Relaxed structures: PbSn on amorphous ZrO2

The learned potential PET-MAD made the oxide and the electrode by melting and quenching. DFT then relaxed the atoms toward forces of 0.1 eV/Å.

A periodic stack of oxide and electrode (O84Pb21Sn21Zr42), relaxed in r2SCAN:
168
Lattice="10.5 0 0 0 10.5 0 0 0 27.4174" pbc="T T T"
O 6.542 5.628 -0.002
Zr 3.269 2.782 0.063
Zr 0.92 6.185 0.278
Zr 9.266 9.581 0.555
O 7.915 7.912 0.693
Zr 9.892 2.581 0.781
Zr 6.645 1.284 0.989
O 0.325 4.449 1.065
O 0.107 0.617 1.189
O 3.362 0.651 1.163
O 5.109 2.944 1.172
O 0.08 7.965 1.151
O 7.845 3.049 1.347
O 4.904 8.377 1.258
O 7.592 10.115 1.732
Zr 6.583 4.673 1.778
O 4.687 5.822 1.807
O 2.449 2.884 1.994
O 1.955 6.266 2.135
O 2.397 8.96 2.229
Zr 1.755 0.388 2.417
Zr 6.932 8.222 2.374
Zr 3.703 7.407 2.727
O 7.445 6.192 2.806
O 10.239 2.738 2.89
O 5.803 1.138 2.97
Zr 1.181 4.299 3.123
Zr 4.23 2.632 3.221
Zr 0.644 7.828 3.169
O 10.365 5.923 3.548
O 8.672 8.316 3.51
O 5.8 4.032 3.596
O 0.402 9.854 3.652
O 5.363 7.994 3.877
O 2.781 1.144 4.008
O 8.466 0.891 4.092
O 3.055 4.233 4.095
O 2.369 7.485 4.364
Zr 8.682 6.44 4.587
Zr 9.412 2.629 4.846
O 8.416 4.437 4.841
Zr 6.495 0.867 4.918
O 0.729 3.624 5.067
Zr 9.42 9.847 5.116
O 4.854 2.234 5.186
O 10.256 7.855 5.425
Zr 6.281 4.184 5.537
O 6.877 6.41 5.673
O 7.436 9.517 5.65
O 4.982 10.18 5.808
Zr 3.212 0.719 5.948
O 7.36 2.436 5.889
Zr 5.735 8.159 5.917
Zr 2.712 4.128 6.134
O 9.962 1.056 6.184
Zr 2.041 7.708 6.319
O 1.979 9.748 6.404
O 4.635 4.628 6.499
O 4 7.661 6.629
O 1.776 5.74 6.845
O 2.646 2.309 6.985
Pb 9.897 5.01 8.115
Sn 9.91 1.808 8.267
Sn 6.648 7.646 9.242
Sn 4.66 9.865 9.425
Sn 6.891 1.336 9.545
Pb 6.796 4.509 9.491
Sn 8.98 9.459 9.571
Sn 1.515 0.234 9.7
Pb 1.237 7.63 9.701
Pb 3.942 5.823 10.017
Pb 3.695 2.385 10.236
Pb 1.165 4.236 10.692
Pb 9.203 6.165 11.059
Pb 9.828 1.812 11.684
Sn 6.829 9.728 11.755
Pb 3.431 8.582 12.014
Sn 6.741 2.976 12.212
Pb 6.184 6.603 12.357
Pb 0.165 9.22 12.411
Pb 2.911 1.148 13.277
Pb 4.116 4.131 13.985
Sn 9.996 6.409 14.318
Pb 0.825 3.423 14.354
Sn 5.865 0.566 14.451
Sn 2.552 6.899 14.544
Sn 8.59 1.866 14.716
Sn 7.514 4.712 14.702
Pb 6.37 7.941 15.286
Sn 9.228 9.36 15.314
Sn 1.748 9.819 15.413
Sn 4.147 2.122 16.668
Pb 5.299 4.983 17.113
Sn 0.887 6.743 17.286
Sn 8.986 4.998 17.413
Pb 1.677 3.794 17.502
Pb 3.817 7.759 17.463
Pb 10.048 1.611 17.613
Pb 5.849 10.156 17.752
Sn 2.383 0.194 18.135
Pb 7.025 2.606 18.138
Sn 7.376 7.397 18.168
Sn 9.885 9.034 18.242
O 6.506 3.424 20.324
O 4.655 5.694 20.613
O 5.364 0.398 20.864
O 8.455 5.57 20.889
Zr 6.58 6.562 21.149
O 1.105 7.355 21.103
O 3.331 2.418 21.185
O 8.073 1.491 21.314
O 7.015 8.461 21.269
O 10.221 3.534 21.38
Zr 4.865 3.722 21.429
Zr 10.449 5.694 21.376
O 1.915 4.896 21.481
O 1.392 0.751 21.687
Zr 8.129 3.423 21.68
Zr 0.781 9.314 21.722
Zr 3.176 6.629 21.824
O 2.956 8.963 21.78
Zr 3.681 0.342 21.9
Zr 7.013 10.415 21.887
Zr 1.534 2.875 22.098
O 9.303 9.525 22.122
O 6.569 4.825 22.479
O 5.092 7.198 22.573
O 5.555 2.534 23.107
O 3.949 4.663 23.051
O 10.099 5.93 23.244
O 5.301 10.18 23.359
O 3.053 1.191 23.715
O 8.626 3.347 23.723
O 2.695 6.814 23.763
O 0.72 8.955 23.76
O 7.679 0.402 23.974
O 1.377 3.448 24.06
Zr 9.148 9.475 24.142
Zr 5.401 8.24 24.225
O 7.473 8.165 24.312
Zr 5.947 4.331 24.392
O 10.146 0.763 24.767
Zr 5.007 1.362 24.798
Zr 2.826 4.858 24.786
Zr 9.655 4.935 24.949
O 7.643 5.457 24.972
O 3.738 9.056 25.113
Zr 8.45 1.924 25.191
O 4.774 5.846 25.193
Zr 1.941 8.094 25.181
Zr 1.602 1.103 25.279
O 4.13 3.295 25.355
O 6.544 2.607 25.543
O 1.19 6.028 25.591
O 9.238 8.826 26.116
O 3.516 1.097 26.193
O 9.519 3.331 26.236
Zr 7.737 7.135 26.247
O 5.741 7.903 26.259
O 1.653 9.85 26.301
O 9.506 6.126 26.633
O 5.67 0.285 26.91
O 1.357 2.334 26.851
O 3.011 4.86 27.042
O 2.818 7.571 27.082
O 8.488 1.044 27.183
Zr 4.617 6.406 27.231
Zr 3.84 9.681 27.262

A periodic stack of oxide and electrode (O84Pb21Sn21Zr42), relaxed in r2SCAN:
168
Lattice="10.5 0 0 0 10.5 0 0 0 27.6914" pbc="T T T"
Zr 6.923 6.176 0.123
Zr 7.038 1.663 0.42
Zr 1.92 3.628 0.427
O 5.792 10.428 0.369
Zr 9.312 3.971 0.62
O 2.842 1.794 0.655
O 0.522 5.311 0.961
O 2.926 7.091 1.227
O 0.108 7.907 1.398
Zr 9.033 9.452 1.426
O 0.217 2.738 1.476
O 8.573 5.786 1.615
O 7.709 3.386 1.663
Zr 2.002 9.095 1.72
O 3.305 4.028 1.902
O 5.83 5.707 1.9
O 5.69 1.852 2.079
O 0.365 10.337 2.059
O 8.399 0.818 2.308
O 3.416 10.434 2.475
Zr 3.77 2.018 2.567
Zr 3.799 5.938 2.646
O 7.995 8.428 2.708
Zr 10.469 6.344 2.806
Zr 10.358 1.517 3.129
Zr 7.328 4.995 3.146
O 1.847 2.116 3.593
O 1.702 5.613 3.636
O 2.269 8.425 3.595
O 4.653 7.471 3.696
O 5.977 10.194 3.738
Zr 7.026 1.506 3.825
O 6.218 3.567 3.956
O 9.257 5.265 4.037
O 8.892 2.558 4.145
Zr 4.135 9.488 4.233
O 10.287 7.685 4.378
Zr 7.188 8.712 4.54
O 4.207 1.613 4.58
O 4.071 4.956 4.57
O 7.039 6.469 4.702
O 8.183 10.471 4.893
O 0.275 0.636 5.059
Zr 2.177 1.547 5.488
Zr 1.999 4.835 5.535
Zr 1.488 8.068 5.512
O 2.759 10.023 5.611
Zr 5.191 3.37 5.748
Zr 5.01 6.599 5.676
O 0.647 3.27 5.809
Zr 9.095 6.359 5.823
O 5.453 8.589 5.766
O 6.9 2.222 5.903
O 3.01 6.81 6.08
Zr 9.062 2.866 6.17
O 3.147 3.21 6.329
O 0.587 6.147 6.265
O 8.386 8.252 6.25
Zr 9.491 10.119 6.398
O 8.648 4.682 6.794
O 5.575 5.013 6.76
O 0.567 9.033 6.958
O 9.29 1.3 7.399
Pb 2.345 5.704 9.128
Sn 3.596 0.459 9.396
Pb 1.326 8.88 9.589
Sn 1.502 2.579 9.836
Pb 4.543 3.491 9.779
Sn 4.467 7.878 9.754
Sn 8.702 8.054 9.935
Pb 9.481 4.249 10.02
Pb 6.724 5.767 10.025
Sn 6.5 9.985 10.122
Sn 7.189 2.263 10.531
Pb 9.73 0.546 10.594
Sn 0.506 6.547 11.499
Sn 3.575 5.588 12.053
Pb 3.066 1.058 12.36
Sn 0.811 3.35 12.823
Sn 7.588 7.615 12.805
Sn 4.67 8.388 12.816
Pb 7.752 4.389 13.172
Pb 1.539 8.886 13.196
Pb 6.509 0.363 13.359
Pb 4.932 3.232 13.661
Sn 9.287 9.565 14.095
Sn 9.197 2.049 14.357
Pb 9.965 6.214 14.424
Sn 2.4 4.461 14.953
Sn 3.168 7.21 15.262
Pb 6.228 6.281 15.643
Pb 1.856 0.764 16.131
Sn 8.65 9.412 16.957
Sn 5.021 3.563 17.085
Sn 9.691 2.743 17.318
Pb 9.962 6.595 17.612
Pb 6.981 1.296 17.749
Sn 1.906 8.376 17.703
Sn 1.567 4.4 17.794
Pb 4.591 9.831 17.756
Sn 6.719 7.67 18.276
Pb 7.53 4.628 18.382
Pb 4.044 6.169 18.396
Pb 0.156 0.218 18.683
Pb 3.079 2.001 18.726
O 4.617 9.842 20.544
O 8.204 9.265 20.703
O 0.66 5.508 20.759
O 1.511 8.559 21.236
O 5.686 3.194 21.314
O 8.379 4.148 21.369
O 3.28 4.87 21.352
Zr 2.204 6.511 21.522
Zr 6.385 9.417 21.505
Zr 9.966 9.143 21.55
Zr 3.17 9.709 21.911
O 9.973 0.556 22.094
Zr 3.937 3.226 22.139
Zr 9.846 5.151 22.146
O 9.38 7.116 22.139
O 3.818 7.639 22.216
O 2.949 1.361 22.251
O 6.627 7.731 22.599
O 7.027 0.469 22.65
Zr 6.927 3.834 22.719
O 4.823 9.717 23.163
O 5.484 5.14 23.504
O 1.594 6.452 23.466
O 1.699 9.969 23.611
O 9.511 9.094 23.702
Zr 8.926 0.686 23.763
O 0.211 4.179 23.797
O 5.329 2.62 23.86
O 8.279 5.225 23.854
Zr 4.938 7.215 23.862
Zr 8.307 7.32 23.933
O 8.041 2.611 24.005
O 2.853 3.517 23.982
Zr 1.837 1.447 24.05
Zr 5.688 0.631 24.311
O 10.426 1.651 24.745
Zr 1.108 8.306 24.743
Zr 1.789 4.955 24.99
O 3.171 8.223 25.016
O 9.983 6.891 25.085
O 6.68 7.627 25.136
O 7.445 10.466 25.126
Zr 9.235 3.753 25.218
O 4.011 5.942 25.322
O 3.217 1.164 25.374
Zr 4.843 3.962 25.464
O 5.051 9.844 25.762
O 0.516 3.91 26.416
O 1.672 6.507 26.406
O 0.432 8.794 26.509
O 5.538 2.093 26.613
O 3.103 4.011 26.572
O 6.181 4.801 26.63
Zr 6.796 9.233 26.677
O 8.8 5.338 26.781
O 8.495 2.707 26.917
Zr 3.527 7.463 26.857
Zr 4.055 0.563 27.143
Zr 10.239 6.922 27.163
O 5.496 7.568 27.469
O 8.266 7.887 27.562
O 2.988 9.349 27.628
O 8.219 10.497 27.599

A periodic stack of oxide and electrode (O84Pb21Sn21Zr42), relaxed in r2SCAN:
168
Lattice="10.5 0 0 0 10.5 0 0 0 27.5347" pbc="T T T"
O 2.853 2.381 0.023
Zr 7.527 9.701 0.063
Zr 3.883 4.321 0.181
O 5.667 5.504 0.229
O 9.416 3.514 0.343
Zr 7.47 2.342 0.431
O 1.673 8.44 0.488
O 0.781 1.046 0.828
O 9.612 9.113 0.849
O 6.016 0.434 1.128
O 2.916 5.865 1.085
O 8.539 0.811 1.2
O 3.299 0.08 1.277
O 7.962 6.175 1.323
O 0.169 6.127 1.637
Zr 5.952 6.98 1.604
O 1.259 3.603 1.714
O 4.568 8.423 1.808
O 7.234 8.642 2.027
Zr 2.509 1.885 2.143
O 7.315 3.377 2.173
O 3.958 3.685 2.258
Zr 9.698 4.145 2.343
Zr 2.437 8.919 2.288
Zr 9.185 7.486 2.442
Zr 10.024 0.31 2.462
Zr 2.291 5.092 2.991
Zr 5.451 9.997 3.003
O 1.641 0.29 3.141
O 0.269 8.791 3.123
O 4.235 1.249 3.304
O 9.989 2.325 3.271
Zr 5.708 2.768 3.26
O 2.403 7.135 3.35
O 8.78 5.542 3.479
O 5.854 6.399 3.468
O 6.678 1.065 3.801
O 0.519 4.696 4.073
O 3.697 9.324 4.079
O 2.287 2.651 4.227
O 9.117 10.447 4.218
O 8.806 7.715 4.529
O 6.339 9.207 4.799
O 3.127 5.257 4.882
Zr 2.707 0.487 5.047
O 5.703 3.659 4.962
Zr 0.414 2.803 5.232
Zr 6.398 7.185 5.168
Zr 9.553 5.825 5.29
Zr 2.824 7.43 5.296
Zr 10.363 9.124 5.377
Zr 7.607 0.176 5.503
O 0.702 0.86 5.63
O 0.613 7.071 5.738
O 9.203 3.836 5.913
O 1.944 9.195 5.89
Zr 3.582 3.598 6.091
O 4.658 7.28 6.064
O 3.817 1.603 6.209
O 7.57 5.853 6.166
O 7.307 1.817 6.572
Zr 7.074 3.775 6.555
O 8.878 9.539 6.616
O 1.646 3.594 6.699
O 5.114 4.18 7.334
Pb 0.764 3.997 9.067
Sn 3.377 10.151 9.325
Sn 7.976 3.901 9.537
Sn 5.116 4.712 9.472
Pb 6.259 1.263 9.657
Pb 5.441 8.069 9.692
Sn 2.68 6.469 9.763
Pb 8.343 9.202 9.937
Sn 3.302 2.51 9.957
Pb 10.007 1.414 10.558
Pb 1.019 8.892 10.644
Pb 9.599 6.231 10.818
Pb 3.899 8.931 12.31
Sn 1.761 3.068 12.522
Sn 4.773 2.235 12.615
Pb 8.684 3.656 12.572
Pb 7.557 0.431 12.689
Sn 5.861 5.04 12.66
Sn 2.658 6.011 12.765
Pb 7.486 7.705 12.774
Sn 10.365 9.756 13.661
Sn 10.336 6.822 13.933
Pb 2.58 0.544 14.153
Pb 3.718 4.37 15.229
Pb 0.375 3.526 15.526
Pb 6.477 6.253 15.665
Pb 7.051 9.451 15.746
Sn 5.337 1.542 15.805
Pb 7.682 3.426 15.865
Sn 9.452 0.863 16.33
Sn 9.454 7.512 17.018
Sn 3.839 7.4 17.099
Pb 1.42 9.504 17.181
Pb 2.621 2.039 17.357
Pb 1.358 5.731 17.756
Sn 4.93 10.01 18.051
Sn 4.609 4.695 18.413
Sn 9.518 3.722 18.484
Sn 7.413 5.809 18.645
Pb 6.73 2.134 18.782
Sn 7.561 8.97 18.94
Sn 9.505 0.757 19.268
O 1.514 6.327 20.463
O 4.067 4.743 20.671
O 4.272 8.062 20.925
O 2.251 10.088 20.875
O 4.683 1.618 21.074
Zr 4.249 10.104 21.17
O 6.847 3.711 21.28
O 9.923 8.492 21.293
Zr 3.28 6.519 21.421
O 9.657 4.825 21.838
Zr 0.58 10.148 21.822
Zr 4.866 3.367 21.891
Zr 0.232 6.67 21.931
O 6.117 9.686 22.197
Zr 7.94 8.697 22.276
O 1.061 1.706 22.437
O 6.861 6.586 22.352
Zr 7.764 4.674 22.627
O 1.867 7.696 22.743
Zr 0.273 3.415 22.963
O 8.962 10.319 23.037
O 1.332 5.148 23.123
O 3.731 10.373 23.219
O 4.039 5.817 23.254
O 3.498 3.003 23.41
O 9.277 7.255 23.381
O 6.062 4.138 23.669
O 8.988 3.003 23.755
O 1.188 10.083 23.763
O 6.7 1.339 24.008
Zr 5.779 6.693 24.028
Zr 2.448 1.237 24.188
O 7.104 8.54 24.219
Zr 5.535 10.072 24.251
O 4.467 8.217 24.452
Zr 8.676 1.044 24.646
Zr 2.697 4.764 24.63
Zr 2.399 8.485 24.56
O 1.358 3.034 24.813
O 7.441 6.007 24.99
O 4.378 1.308 25.243
Zr 5.807 2.855 25.242
Zr 8.915 7.716 25.292
O 2.496 6.657 25.523
O 4.38 4.336 25.703
O 0.54 8.187 25.734
O 10.412 1.313 25.922
O 9.001 9.709 25.886
O 2.435 10.276 25.927
O 7.368 3.656 26.288
O 7.493 1.085 26.357
O 5.65 9.773 26.362
O 9.722 6.134 26.471
O 1.815 4.601 26.693
O 7.476 7.737 26.901
Zr 0.421 9.944 26.864
Zr 7.797 5.512 26.985
Zr 0.78 2.809 27.107
Zr 4.407 0.625 27.247
Zr 1.163 6.572 27.266
O 5.379 2.558 27.424

A periodic stack of oxide and electrode (O84Pb21Sn21Zr42), relaxed in r2SCAN:
168
Lattice="10.5 0 0 0 10.5 0 0 0 27.368" pbc="T T T"
O 2.281 5.929 0.038
Zr 7.744 5.222 0.077
Zr 6.706 1.778 0.198
O 8.602 3.052 0.177
O 8.134 0.037 0.264
Zr 4.17 6.437 0.32
Zr 3.965 9.883 0.372
O 10.422 1.346 1.036
O 8.392 7.242 1.114
O 0.304 3.91 1.301
O 3.494 8.129 1.423
O 10.484 9.097 1.354
O 2.623 0.425 1.522
O 5.07 1.121 1.457
O 5.831 9.043 1.725
O 0.426 6.6 1.943
O 2.917 3.729 1.961
O 7.886 4.602 2.062
O 5.227 6.111 2.058
O 7.43 1.786 2.208
Zr 9.181 2.869 2.218
Zr 0.846 0.16 2.555
Zr 3.645 2.066 2.713
Zr 1.433 4.894 2.695
Zr 9.431 7.742 2.912
Zr 6.577 0.083 3.012
Zr 4.564 7.802 3.173
O 8.338 9.517 3.204
Zr 6.462 5.045 3.405
O 9.968 1.404 3.584
O 2.784 6.441 3.619
O 10.183 3.993 3.718
O 2.042 1.403 3.813
O 5.02 3.561 3.765
O 7.881 6.624 3.969
O 0.342 9.201 4.027
O 4.919 0.961 4.124
O 5.873 8.982 4.333
O 3.262 8.909 4.416
O 2.158 3.994 4.552
O 10.475 6.62 4.576
O 5.314 6.352 4.699
O 7.466 3.926 4.831
O 7.392 0.95 4.901
Zr 1.709 7.654 4.993
Zr 0.639 2.549 5.073
Zr 9.139 10.43 5.064
Zr 3.669 5.09 5.311
Zr 5.894 2.448 5.412
Zr 9.155 5.13 5.354
Zr 6.976 7.612 5.758
Zr 4.586 9.924 5.779
O 8.467 8.843 6.017
O 10.436 0.99 6.111
O 10.269 3.894 6.334
O 2.56 6.413 6.281
O 4.779 3.875 6.388
O 5.055 1.098 6.705
O 7.995 6.127 6.68
O 5.559 8.577 6.828
Pb 2.585 2.08 7.894
Sn 2.019 9.204 7.943
Pb 7.342 3.308 8.664
Pb 8.399 6.214 9.187
Sn 10.062 1.894 9.326
Pb 6.742 8.794 9.335
Pb 4.525 4.599 9.461
Sn 9.935 9.418 9.542
Pb 1.088 6.538 9.601
Sn 3.923 7.716 9.662
Pb 5.657 1.159 10.027
Pb 2.52 0.241 10.551
Pb 1.728 3.517 10.665
Sn 8.339 2.744 11.64
Pb 6.482 7.03 12.19
Sn 0.206 8.196 12.291
Pb 7.944 9.867 12.309
Sn 9.292 5.569 12.486
Pb 5.264 4.035 12.582
Sn 3.502 7.712 12.626
Pb 5.036 0.545 13.244
Sn 1.881 5.568 13.625
Pb 2.456 2.617 13.764
Pb 2.076 10 14.032
Pb 9.767 1.171 14.276
Sn 8.013 7.167 14.972
Sn 9.284 4.146 15.089
Pb 6.462 2.732 15.24
Sn 5.279 5.948 15.302
Sn 6.945 9.927 15.595
Sn 1.978 6.33 16.494
Sn 3.958 8.723 16.663
Pb 3.55 3.333 16.93
Pb 2.057 0.525 17.213
Sn 9.657 10.177 17.256
Sn 9.789 7.024 17.421
Sn 0.345 3.792 17.556
Sn 7.525 5.158 17.669
Sn 5.404 0.832 17.761
Sn 8.234 2.185 17.894
Pb 4.516 6.114 18.32
Pb 7.134 8.723 18.47
O 7.487 2.114 20.711
O 0.572 9.901 20.738
O 0.533 2.889 20.794
O 7.814 5.545 20.853
O 5.473 7.25 20.935
O 3.021 1.195 21.127
O 0.291 6.486 21.212
O 5.689 10.241 21.188
Zr 7.568 0.202 21.373
O 5.102 4.171 21.452
O 2.962 8.065 21.49
Zr 7.128 3.808 21.602
Zr 0.872 1.172 21.705
O 2.608 4.742 21.714
Zr 0.526 4.618 21.842
Zr 7.252 7.096 21.832
Zr 0.927 8.309 21.79
Zr 4.083 6.279 21.968
O 8.367 8.836 21.983
Zr 3.892 9.994 22.008
Zr 3.624 2.922 22.168
O 9.435 1.034 22.428
O 9.025 4.028 22.764
O 2.097 9.971 23.15
O 1.773 2.324 23.214
O 5.818 6.244 23.218
O 7.196 0.249 23.418
O 4.31 1.201 23.384
O 6.687 3.085 23.446
O 8.405 6.885 23.681
O 0.202 8.522 23.674
O 0.77 5.069 23.822
O 4.683 9.064 23.797
O 3.318 6.856 23.88
Zr 8.519 1.99 24.021
O 3.804 3.758 24.067
Zr 8.779 9.022 24.105
Zr 9.285 5.266 24.519
Zr 5.566 0.272 24.806
Zr 2.316 8.722 24.835
Zr 5.387 7.309 24.912
Zr 2.709 1.869 25.03
O 9.287 0.271 25.054
O 9.662 3.203 25.13
Zr 5.662 3.707 25.204
Zr 2.406 5.363 25.175
O 6.891 8.751 25.169
O 7.416 4.898 25.389
O 7.038 1.802 25.528
O 1.245 6.987 25.453
O 3.351 10.443 25.706
O 4.482 5.471 25.801
O 4.634 2.066 25.905
O 1.976 3.572 26.029
O 0.996 1.266 26.068
O 3.965 8.048 26.277
O 9.252 8.44 26.278
O 9.684 5.569 26.593
O 1.324 9.107 26.618
O 5.764 10.272 26.804
Zr 0.184 2.984 26.872
O 6.274 6.863 26.922
Zr 10.16 10.341 26.89
O 6.124 3.794 27.334
Zr 0.371 7.28 27.331
Zr 7.35 8.699 27.333

A periodic stack of oxide and electrode (O84Pb21Sn21Zr42), relaxed in r2SCAN:
168
Lattice="10.5 0 0 0 10.5 0 0 0 27.2044" pbc="T T T"
Zr 4.634 0.584 0.067
Zr 2.119 7.739 0.057
Zr 9.549 0.196 0.28
Zr 2.008 2.613 0.255
Zr 9.919 5.661 0.538
Zr 7.25 2.859 0.645
O 3.181 4.179 0.813
O 0.717 9.352 0.783
O 3.342 9.293 0.866
O 0.505 1.45 1.132
O 6.088 6.918 1.051
O 0.704 4.018 1.298
O 5.908 9.597 1.253
O 3.466 6.639 1.398
O 3.168 1.331 1.46
O 8.541 4.268 1.534
O 0.949 6.69 1.581
O 8.484 9.322 1.636
O 5.844 4.243 1.677
O 5.837 1.65 1.801
O 8.477 1.471 1.868
O 8.919 6.674 2.08
Zr 4.601 8.238 2.227
Zr 1.836 10.396 2.153
Zr 2.161 5.202 2.398
Zr 7.151 5.746 2.547
Zr 7.058 0.094 2.708
Zr 10.155 2.641 2.766
O 2.991 9.104 3.334
Zr 9.327 8.19 3.389
O 1.202 1.526 3.454
Zr 5.325 2.966 3.461
O 3.759 4.348 3.526
O 5.346 6.745 3.598
O 5.513 9.426 3.746
O 0.6 4.342 3.772
O 0.471 9.519 3.755
O 7.031 4.22 3.983
O 6.602 1.437 4.225
O 2.418 6.434 4.159
O 7.798 7.009 4.209
O 8.073 9.588 4.295
O 3.934 1.64 4.546
O 9.345 1.867 4.491
O 0.057 7.188 4.791
Zr 1.86 8.303 4.867
Zr 4.182 5.745 5.124
Zr 6.351 8.079 5.172
Zr 0.533 0.874 5.355
Zr 0.607 5.323 5.491
Zr 4.3 10.332 5.543
O 5.083 3.867 5.609
O 4.14 8.12 5.612
Zr 7.846 0.867 5.816
O 2.205 10.095 5.809
Zr 7.304 4.439 5.978
O 9.268 4.876 6.118
O 1.396 2.408 6.223
Zr 3.351 2.793 6.176
O 2.604 4.799 6.156
O 6.048 6.223 6.178
O 6.248 9.902 6.249
O 9.576 0.197 6.54
O 7.428 2.608 6.665
O 4.128 1.165 7.122
Sn 1.38 7.362 8.112
Pb 5.599 6.355 8.886
Sn 8.227 7.747 8.947
Pb 9.868 5.201 9.097
Pb 2.844 4.82 9.168
Sn 4.076 1.274 9.389
Sn 5.991 3.435 9.509
Pb 3.825 8.758 9.483
Pb 10.416 9.671 9.598
Pb 1.19 2.155 9.8
Sn 8.652 2.361 9.919
Pb 6.806 10.289 9.914
Pb 1.657 7.709 11.661
Sn 8.534 6.715 11.823
Sn 3.732 5.09 12.085
Pb 0.478 4.619 12.232
Pb 5.561 7.738 12.185
Sn 6.77 4.214 12.399
Sn 1.205 1.364 12.936
Pb 4.54 2.022 12.9
Sn 9.775 9.378 12.909
Sn 6.893 10.471 13.096
Sn 8.825 2.215 13.268
Pb 3.319 9.638 13.715
Sn 2.245 3.797 14.836
Pb 0.99 7.589 14.885
Pb 9.303 5.159 14.952
Pb 4.283 6.499 14.971
Pb 7.544 7.966 15.201
Sn 5.415 3.43 15.641
Pb 5.875 0.315 16.599
Pb 8.574 2.176 16.712
Pb 0.347 10.364 16.679
Sn 3.184 9.425 17.005
Sn 3.114 2.021 17.344
Sn 0.654 3.791 17.371
Sn 7.315 4.8 17.649
Pb 2.415 6.471 17.737
Sn 5.686 7.398 17.698
Sn 8.283 9.318 17.881
Pb 9.677 6.613 18.093
Sn 4.494 4.393 18.448
O 1.767 0.478 20.455
O 2.43 7.364 20.738
O 9.851 6.406 20.808
O 6.476 6.717 20.938
O 1.264 4.157 21.027
O 4.511 9.769 21.007
O 9.731 2.365 21.222
O 4.22 4.842 21.191
O 7.824 4.089 21.327
Zr 2.523 9.274 21.267
O 6.76 0.648 21.496
Zr 1.249 2.022 21.514
Zr 9.744 4.587 21.64
Zr 5.971 8.456 21.7
Zr 2.513 5.607 21.777
Zr 6.059 5.029 21.877
Zr 7.906 2.077 22.175
O 0.669 9.232 22.238
O 3.194 2.147 22.251
O 7.984 8.556 22.342
Zr 4.9 0.929 22.377
Zr 9.859 7.683 22.366
O 5.91 2.853 22.533
O 4.628 7.438 22.865
O 1.091 6.571 23.077
O 3.051 9.793 23.248
O 10.38 3.716 23.381
O 9.119 5.963 23.416
O 5.827 9.71 23.473
O 8.804 0.775 23.598
O 1.116 1.405 23.552
O 2.481 4.53 23.633
O 6.274 5.17 23.862
O 7.93 2.995 24.175
Zr 7.892 9.551 24.162
Zr 1.01 9.86 24.24
O 4.678 1.598 24.278
Zr 2.858 2.604 24.323
O 9.777 8.665 24.305
Zr 0.726 5.228 24.575
Zr 4.253 8.485 24.593
Zr 5.954 3.181 24.74
Zr 9.789 2.31 24.896
O 6.895 7.726 25.049
Zr 7.874 5.796 25.068
O 2.247 8.752 25.422
O 1.217 3.237 25.621
O 4.196 3.945 25.559
O 0.094 0.474 25.716
O 9.509 4.678 25.806
O 3.036 1.395 26.144
O 3.984 6.897 26.059
O 5.214 9.508 26.076
O 8.08 9.909 26.226
O 0.968 6.316 26.285
O 6.666 4.532 26.374
O 6.034 1.907 26.471
O 8.825 2.094 26.667
O 8.487 6.863 26.772
Zr 7.028 8.369 27.029
Zr 4.676 5.275 27.114
